Relaxed structures from a DFT study of NH2 adsorbed on bare Ru(0001)

They can include metastable forms and reference structures, such as a clean host or a free molecule. Learned potentials proposed many of the starting structures, and made any amorphous part.

A slab (H2NRu64), relaxed in r2SCAN+rVV10 with the first 32 atoms held:
67
Lattice="10.788 0 0 -5.394 9.3427 0 0 0 23" pbc="T T F"
Ru 0 1.557 5
Ru 2.697 1.557 5
Ru 5.394 1.557 5
Ru 8.091 1.557 5
Ru -1.349 3.893 5
Ru 1.349 3.893 5
Ru 4.045 3.893 5
Ru 6.743 3.893 5
Ru -2.697 6.229 5
Ru 0 6.229 5
Ru 2.697 6.229 5
Ru 5.394 6.229 5
Ru -4.045 8.564 5
Ru -1.349 8.564 5
Ru 1.349 8.564 5
Ru 4.045 8.564 5
Ru 1.349 0.779 7.126
Ru 4.045 0.779 7.126
Ru 6.743 0.779 7.126
Ru 9.44 0.779 7.126
Ru 0 3.114 7.126
Ru 2.697 3.114 7.126
Ru 5.394 3.114 7.126
Ru 8.091 3.114 7.126
Ru -1.349 5.45 7.126
Ru 1.349 5.45 7.126
Ru 4.045 5.45 7.126
Ru 6.743 5.45 7.126
Ru -2.697 7.786 7.126
Ru 0 7.786 7.126
Ru 2.697 7.786 7.126
Ru 5.394 7.786 7.126
Ru 0.002 1.546 9.237
Ru 2.705 1.542 9.243
Ru 5.409 1.548 9.24
Ru -1.337 3.888 9.247
Ru 1.354 3.884 9.246
Ru 4.059 3.883 9.246
Ru 6.748 3.886 9.244
Ru -2.688 6.21 9.249
Ru 0.008 6.223 9.247
Ru 2.706 6.225 9.245
Ru 5.404 6.225 9.247
Ru -4.047 8.566 9.246
Ru -1.332 8.565 9.245
Ru 1.357 8.559 9.246
Ru 4.056 8.559 9.246
Ru 8.101 1.549 9.253
Ru 6.745 0.77 11.294
Ru 9.446 0.773 11.295
Ru 0.002 3.115 11.291
Ru 5.405 3.117 11.293
Ru 8.095 3.107 11.296
Ru 2.705 3.163 11.276
Ru -1.336 5.433 11.299
Ru 6.741 5.433 11.296
Ru 1.351 5.455 11.295
Ru 4.051 5.453 11.293
Ru -2.695 7.725 11.264
Ru 0.015 7.77 11.297
Ru 2.701 7.783 11.3
Ru 5.389 7.768 11.3
Ru 1.388 0.771 11.363
Ru 4.015 0.765 11.362
N 2.702 0.715 13.008
H 2.7 1.527 13.618
H -2.69 9.232 13.6

A slab (H2NRu64), relaxed in r2SCAN+rVV10 with the first 32 atoms held:
67
Lattice="10.788 0 0 -5.394 9.3427 0 0 0 23" pbc="T T F"
Ru 0 1.557 5
Ru 2.697 1.557 5
Ru 5.394 1.557 5
Ru 8.091 1.557 5
Ru -1.349 3.893 5
Ru 1.349 3.893 5
Ru 4.045 3.893 5
Ru 6.743 3.893 5
Ru -2.697 6.229 5
Ru 0 6.229 5
Ru 2.697 6.229 5
Ru 5.394 6.229 5
Ru -4.045 8.564 5
Ru -1.349 8.564 5
Ru 1.349 8.564 5
Ru 4.045 8.564 5
Ru 1.349 0.779 7.126
Ru 4.045 0.779 7.126
Ru 6.743 0.779 7.126
Ru 9.44 0.779 7.126
Ru 0 3.114 7.126
Ru 2.697 3.114 7.126
Ru 5.394 3.114 7.126
Ru 8.091 3.114 7.126
Ru -1.349 5.45 7.126
Ru 1.349 5.45 7.126
Ru 4.045 5.45 7.126
Ru 6.743 5.45 7.126
Ru -2.697 7.786 7.126
Ru 0 7.786 7.126
Ru 2.697 7.786 7.126
Ru 5.394 7.786 7.126
Ru 0.002 1.545 9.238
Ru 2.705 1.542 9.244
Ru 5.409 1.548 9.239
Ru -1.337 3.888 9.247
Ru 1.355 3.884 9.246
Ru 4.059 3.883 9.246
Ru 6.748 3.886 9.244
Ru -2.688 6.21 9.249
Ru 0.008 6.223 9.247
Ru 2.706 6.225 9.245
Ru 5.404 6.224 9.247
Ru -4.047 8.566 9.247
Ru -1.332 8.564 9.245
Ru 1.356 8.559 9.246
Ru 4.056 8.558 9.246
Ru 8.101 1.549 9.253
Ru 6.744 0.77 11.294
Ru 9.445 0.773 11.295
Ru 0.001 3.115 11.291
Ru 5.404 3.116 11.293
Ru 8.096 3.107 11.296
Ru 2.706 3.162 11.277
Ru -1.336 5.432 11.299
Ru 6.741 5.434 11.296
Ru 1.351 5.455 11.296
Ru 4.051 5.454 11.293
Ru -2.696 7.726 11.264
Ru 0.015 7.769 11.297
Ru 2.7 7.783 11.3
Ru 5.389 7.768 11.3
Ru 1.387 0.769 11.363
Ru 4.014 0.767 11.363
N 2.7 0.71 13.009
H 2.694 1.523 13.617
H -2.694 9.228 13.603

A slab (H2NRu64), relaxed in rev-vdW-DF2 with the first 32 atoms held:
67
Lattice="10.8452 0 0 -5.4226 9.3922 0 0 0 23.1219" pbc="T T F"
Ru 0 1.565 5.027
Ru 2.711 1.565 5.027
Ru 5.423 1.565 5.027
Ru 8.134 1.565 5.027
Ru -1.356 3.914 5.027
Ru 1.356 3.914 5.027
Ru 4.066 3.914 5.027
Ru 6.779 3.914 5.027
Ru -2.711 6.262 5.027
Ru 0 6.262 5.027
Ru 2.711 6.262 5.027
Ru 5.423 6.262 5.027
Ru -4.066 8.609 5.027
Ru -1.356 8.609 5.027
Ru 1.356 8.609 5.027
Ru 4.066 8.609 5.027
Ru 1.356 0.783 7.164
Ru 4.066 0.783 7.164
Ru 6.779 0.783 7.164
Ru 9.49 0.783 7.164
Ru 0 3.131 7.164
Ru 2.711 3.131 7.164
Ru 5.423 3.131 7.164
Ru 8.134 3.131 7.164
Ru -1.356 5.479 7.164
Ru 1.356 5.479 7.164
Ru 4.066 5.479 7.164
Ru 6.779 5.479 7.164
Ru -2.711 7.827 7.164
Ru 0 7.827 7.164
Ru 2.711 7.827 7.164
Ru 5.423 7.827 7.164
Ru -0.003 1.569 9.295
Ru 2.726 1.567 9.294
Ru 5.428 1.561 9.294
Ru 8.143 1.561 9.294
Ru -1.356 3.904 9.286
Ru 1.362 3.901 9.291
Ru 4.08 3.906 9.289
Ru 6.786 3.907 9.301
Ru -2.702 6.257 9.294
Ru 0.004 6.254 9.293
Ru 2.723 6.253 9.293
Ru 5.427 6.255 9.292
Ru -4.06 8.593 9.295
Ru -1.35 8.606 9.295
Ru 1.363 8.607 9.293
Ru 4.075 8.608 9.295
Ru 1.357 0.721 11.325
Ru 1.362 5.533 11.337
Ru 4.079 0.769 11.359
Ru 6.78 0.782 11.361
Ru 9.483 0.767 11.362
Ru 0.038 3.126 11.423
Ru 2.679 3.119 11.424
Ru 5.423 3.123 11.355
Ru 8.139 3.126 11.356
Ru -1.355 5.481 11.353
Ru 4.075 5.482 11.354
Ru 6.781 5.473 11.357
Ru -2.701 7.812 11.359
Ru 0.001 7.832 11.355
Ru 2.715 7.831 11.354
Ru 5.42 7.813 11.356
N 1.358 3.068 13.071
H 1.357 2.236 13.669
H 1.358 3.891 13.682

A slab (H2NRu64), relaxed in vdW-DF2 with the first 32 atoms held:
67
Lattice="11.1785 0 0 -5.5893 9.6809 0 0 0 23.8326" pbc="T T F"
Ru 0 1.613 5.181
Ru 2.795 1.613 5.181
Ru 5.589 1.613 5.181
Ru 8.384 1.613 5.181
Ru -1.398 4.034 5.181
Ru 1.398 4.034 5.181
Ru 4.191 4.034 5.181
Ru 6.987 4.034 5.181
Ru -2.795 6.455 5.181
Ru 0 6.455 5.181
Ru 2.795 6.455 5.181
Ru 5.589 6.455 5.181
Ru -4.191 8.874 5.181
Ru -1.398 8.874 5.181
Ru 1.398 8.874 5.181
Ru 4.191 8.874 5.181
Ru 1.398 0.807 7.384
Ru 4.191 0.807 7.384
Ru 6.987 0.807 7.384
Ru 9.782 0.807 7.384
Ru 0 3.227 7.384
Ru 2.795 3.227 7.384
Ru 5.589 3.227 7.384
Ru 8.384 3.227 7.384
Ru -1.398 5.647 7.384
Ru 1.398 5.647 7.384
Ru 4.191 5.647 7.384
Ru 6.987 5.647 7.384
Ru -2.795 8.068 7.384
Ru 0 8.068 7.384
Ru 2.795 8.068 7.384
Ru 5.589 8.068 7.384
Ru -0.004 1.619 9.583
Ru 2.809 1.617 9.581
Ru 5.594 1.61 9.579
Ru 8.393 1.61 9.579
Ru -1.396 4.021 9.572
Ru 1.404 4.019 9.578
Ru 4.203 4.022 9.576
Ru 6.994 4.027 9.588
Ru -2.784 6.449 9.579
Ru 0.002 6.447 9.577
Ru 2.808 6.446 9.576
Ru 5.592 6.447 9.576
Ru -4.185 8.853 9.578
Ru -1.392 8.871 9.58
Ru 1.404 8.873 9.577
Ru 4.201 8.873 9.58
Ru 1.398 0.728 11.665
Ru 4.203 0.795 11.706
Ru 6.989 0.805 11.707
Ru 9.776 0.793 11.709
Ru 5.585 3.218 11.702
Ru 8.395 3.221 11.703
Ru -1.396 5.648 11.698
Ru 6.99 5.641 11.702
Ru 1.404 5.719 11.677
Ru 4.201 5.651 11.7
Ru -2.783 8.052 11.704
Ru 0.001 8.074 11.701
Ru 2.8 8.074 11.699
Ru 5.585 8.051 11.702
Ru 0.036 3.224 11.787
Ru 2.765 3.215 11.787
N 1.4 3.19 13.479
H 1.399 2.368 14.08
H 1.401 4.01 14.083

A slab (H2NRu64), relaxed in RPBE with the first 32 atoms held:
67
Lattice="10.939 0 0 -5.4695 9.4735 0 0 0 23.322" pbc="T T F"
Ru 0 1.579 5.07
Ru 2.735 1.579 5.07
Ru 5.47 1.579 5.07
Ru 8.204 1.579 5.07
Ru -1.368 3.947 5.07
Ru 1.368 3.947 5.07
Ru 4.102 3.947 5.07
Ru 6.837 3.947 5.07
Ru -2.735 6.316 5.07
Ru 0 6.316 5.07
Ru 2.735 6.316 5.07
Ru 5.469 6.316 5.07
Ru -4.102 8.684 5.07
Ru -1.368 8.684 5.07
Ru 1.368 8.684 5.07
Ru 4.102 8.684 5.07
Ru 1.368 0.79 7.226
Ru 4.102 0.79 7.226
Ru 6.837 0.79 7.226
Ru 9.572 0.79 7.226
Ru 0 3.158 7.226
Ru 2.735 3.158 7.226
Ru 5.469 3.158 7.226
Ru 8.204 3.158 7.226
Ru -1.368 5.526 7.226
Ru 1.368 5.526 7.226
Ru 4.102 5.526 7.226
Ru 6.837 5.526 7.226
Ru -2.735 7.895 7.226
Ru 0 7.895 7.226
Ru 2.735 7.895 7.226
Ru 5.47 7.895 7.226
Ru -0.003 1.582 9.377
Ru 2.75 1.58 9.375
Ru 5.476 1.575 9.375
Ru 8.214 1.575 9.375
Ru -1.366 3.936 9.369
Ru 1.374 3.934 9.373
Ru 4.114 3.938 9.372
Ru 6.845 3.94 9.382
Ru -2.724 6.311 9.376
Ru 0.003 6.309 9.374
Ru 2.748 6.308 9.373
Ru 5.474 6.309 9.373
Ru -4.094 8.665 9.376
Ru -1.361 8.681 9.376
Ru 1.375 8.682 9.373
Ru 4.111 8.682 9.376
Ru 1.368 0.723 11.416
Ru -1.367 5.528 11.447
Ru 4.111 5.53 11.449
Ru 1.375 5.585 11.428
Ru 0.001 7.9 11.45
Ru 2.74 7.899 11.448
Ru 4.115 0.776 11.452
Ru 6.84 0.788 11.455
Ru 9.566 0.773 11.455
Ru 2.696 3.148 11.525
Ru 5.474 3.15 11.45
Ru 0.046 3.154 11.525
Ru 8.206 3.152 11.451
Ru 6.84 5.521 11.451
Ru -2.724 7.879 11.453
Ru 5.467 7.88 11.45
N 1.37 3.102 13.199
H 1.369 2.274 13.798
H 1.371 3.921 13.809
